Relaxed point defects in Cu3PSe4 (Pmn21)

Each is one defect in a periodic cell, named by the atoms that it adds and removes. Nearby atoms may have rearranged, and its site needn't be the most stable one. Unless it was free, the lattice is the bulk crystal's, which may come from another functional.

One interstitial O atom (Cu24OP8Se32, charge -2), loosely relaxed in r2SCAN:
65
Lattice="7.6747 6.6686 -6.3768 7.6747 -6.6686 -6.3768 -7.6747 6.6686 -6.3768" pbc="T T T"
Cu 3.885 5.583 -15.964
P 7.657 5.47 -15.923
Se 5.817 4.34 -15.208
Se 9.536 4.413 -15.221
Se 3.768 7.774 -15.041
Cu 7.679 1.039 -12.975
Cu 1.889 4.521 -12.911
P 3.845 1.177 -12.843
P 11.546 1.207 -12.789
Cu 5.724 4.5 -12.822
Cu 9.645 4.517 -12.836
P 3.833 7.826 -12.783
Cu 1.926 11.169 -12.808
Cu -0.011 1.045 -12.732
Se 2.043 2.258 -12.069
Se 5.716 2.217 -12.048
Se 9.654 2.234 -12.049
Se 0.016 5.637 -12.016
Se 3.823 5.733 -11.989
Se 2.023 8.926 -11.966
Se 7.679 5.474 -11.865
Se -0.005 12.167 -11.836
O 0.112 3.322 -10.377
P 0.051 4.796 -9.877
Cu 5.69 2.109 -9.668
Cu 9.566 2.18 -9.667
Cu 1.8 2.275 -9.688
P 7.66 -1.133 -9.633
Cu 3.872 -0.984 -9.603
P 7.667 5.485 -9.587
Cu 3.931 5.768 -9.604
Cu -1.754 8.725 -9.589
Cu 1.733 8.782 -9.562
Cu -2.006 2.167 -9.538
Se 5.817 -2.251 -8.882
Se 9.51 -2.252 -8.904
Se -0.001 7.376 -8.912
Se -0.049 0.863 -8.77
Se 7.644 0.979 -8.833
Se -1.999 4.44 -8.778
Se 5.816 4.422 -8.842
Se 9.524 4.433 -8.82
Se 3.721 1.208 -8.709
Se 2.069 4.551 -8.736
Se -3.836 7.903 -8.722
Se 3.825 7.968 -8.666
Cu 5.805 -2.155 -6.506
Cu -0.012 1.028 -6.39
P 3.847 1.142 -6.435
Cu 7.67 1.177 -6.42
Cu -1.955 4.542 -6.427
Cu 1.973 4.55 -6.392
Cu 5.744 4.498 -6.444
Se 1.989 2.237 -5.661
Se 5.685 -4.388 -5.59
Se 3.868 -0.95 -5.614
Se -1.97 2.25 -5.643
Se 5.657 2.262 -5.608
Se -3.86 5.758 -5.624
Se 3.882 5.774 -5.6
Se 0.003 5.529 -5.521
Cu -1.862 2.13 -3.273
Cu 1.853 2.123 -3.293
Cu 3.796 -0.989 -3.216
Se -0.007 0.91 -2.386

One interstitial O atom (Cu24OP8Se32), loosely relaxed in r2SCAN:
65
Lattice="7.6747 6.6686 -6.3768 7.6747 -6.6686 -6.3768 -7.6747 6.6686 -6.3768" pbc="T T T"
P 7.691 5.515 -15.982
Se 9.523 4.417 -15.183
Se 5.816 4.497 -15.221
Se 3.835 7.883 -15.079
Cu 7.916 0.829 -12.868
P 11.514 1.153 -12.801
Cu 1.885 4.513 -12.823
Cu 5.79 4.509 -12.836
Cu 9.615 4.491 -12.794
P 3.836 7.783 -12.808
Cu 2.077 11.222 -12.817
P 3.836 1.422 -12.376
Se 1.589 2.219 -12.274
Se 6.088 2.219 -12.272
Se 2.003 8.908 -12.075
Se 9.678 2.213 -12.014
Se 3.838 5.661 -12.025
Se 3.837 -0.817 -11.856
Se -0.029 5.545 -11.879
Se 7.7 5.545 -11.88
Se 0.033 12.033 -11.877
O 3.838 2.095 -10.872
Cu 2.037 2.047 -9.927
Cu 5.628 2.033 -9.925
Cu 1.926 8.851 -9.698
P 7.657 -1.154 -9.607
Cu 11.508 -0.982 -9.623
Cu -1.847 2.153 -9.605
Cu 9.52 2.159 -9.607
P 0.019 5.494 -9.614
P 7.652 5.495 -9.613
Cu 3.838 5.621 -9.608
Cu 3.83 -0.961 -9.461
Cu -1.926 8.847 -9.52
Cu -3.838 5.768 -9.424
Se 0.112 0.986 -8.861
Se 7.559 0.987 -8.865
Se 1.861 4.374 -8.879
Se 5.813 4.377 -8.878
Se 5.823 -2.246 -8.813
Se 9.53 -2.171 -8.835
Se -1.841 4.439 -8.829
Se 9.512 4.441 -8.823
Se 0.056 7.586 -8.848
Se 3.836 7.843 -8.702
Se -3.838 7.96 -8.492
Se 3.829 1.212 -8.429
Cu 7.435 -5.839 -6.487
Cu 1.946 4.478 -6.484
Cu 5.73 4.473 -6.485
Cu 5.736 -2.177 -6.426
Cu 0.036 1.089 -6.435
Cu 7.634 1.088 -6.438
Cu -2.08 4.553 -6.446
P 3.837 1.104 -6.206
Se -2.005 2.241 -5.695
Se 5.674 -4.452 -5.635
Se 3.839 5.719 -5.647
Se 3.84 -1.004 -5.467
Se 1.982 2.249 -5.546
Se 5.692 2.248 -5.544
Se -0.036 5.364 -5.503
Cu -1.928 2.182 -3.319
Cu 1.924 2.182 -3.142
Se -0.058 0.918 -2.469

One interstitial O atom (Cu24OP8Se32, charge -1, atomic moments summing to 0.9 μB), loosely relaxed in r2SCAN:
65
Lattice="7.6747 6.6686 -6.3768 7.6747 -6.6686 -6.3768 -7.6747 6.6686 -6.3768" pbc="T T T"
P 7.661 5.46 -15.944
Se 5.82 4.354 -15.224
Se 9.521 4.383 -15.223
Se 3.779 7.785 -15.054
Cu 7.669 1.108 -12.958
Cu 1.903 4.5 -12.911
Cu 0.015 1.034 -12.755
P 3.858 1.174 -12.836
P 11.529 1.206 -12.791
Cu 5.728 4.506 -12.837
Cu 9.645 4.522 -12.834
P 3.824 7.823 -12.787
Cu 1.934 11.17 -12.823
Se 2.05 2.246 -12.058
Se 5.714 2.241 -12.046
Se 9.652 2.252 -12.041
Se 0.019 5.605 -12
Se 3.829 5.729 -12.003
Se 2.01 8.928 -11.984
Se 7.682 5.468 -11.864
Se 0.002 12.158 -11.848
O 0.149 3.281 -10.318
P 0.04 4.794 -9.857
Cu 5.701 2.157 -9.662
Cu 9.56 2.181 -9.655
P 7.661 -1.14 -9.639
Cu 11.538 -1.079 -9.6
Cu 3.805 -1.002 -9.597
Cu -1.979 2.144 -9.574
Cu 1.791 2.309 -9.583
P 7.681 5.492 -9.592
Cu 3.967 5.764 -9.614
Cu -1.707 8.752 -9.603
Cu 1.695 8.76 -9.572
Se 9.515 -2.261 -8.898
Se 5.798 -2.219 -8.877
Se -0.007 7.329 -8.888
Se -0.066 0.84 -8.756
Se 7.635 0.974 -8.831
Se -2.005 4.424 -8.797
Se 5.83 4.434 -8.824
Se 9.543 4.447 -8.834
Se 3.736 1.217 -8.723
Se 2.064 4.596 -8.725
Se -3.795 7.913 -8.725
Se 3.802 7.958 -8.681
Cu 5.811 -2.186 -6.498
Cu -0.036 1.018 -6.378
P 3.819 1.175 -6.419
Cu 7.674 1.152 -6.425
Cu -1.937 4.523 -6.429
Cu 1.953 4.52 -6.371
Cu 5.742 4.506 -6.436
Se 3.878 -0.927 -5.651
Se 5.698 -4.417 -5.612
Se -1.986 2.244 -5.639
Se 1.951 2.23 -5.647
Se 5.661 2.257 -5.631
Se -3.848 5.753 -5.63
Se 3.872 5.77 -5.615
Se -0.002 5.568 -5.525
Cu 1.879 2.109 -3.271
Cu -1.896 2.152 -3.254
Cu 3.814 -0.97 -3.245
Se -0.014 0.925 -2.402
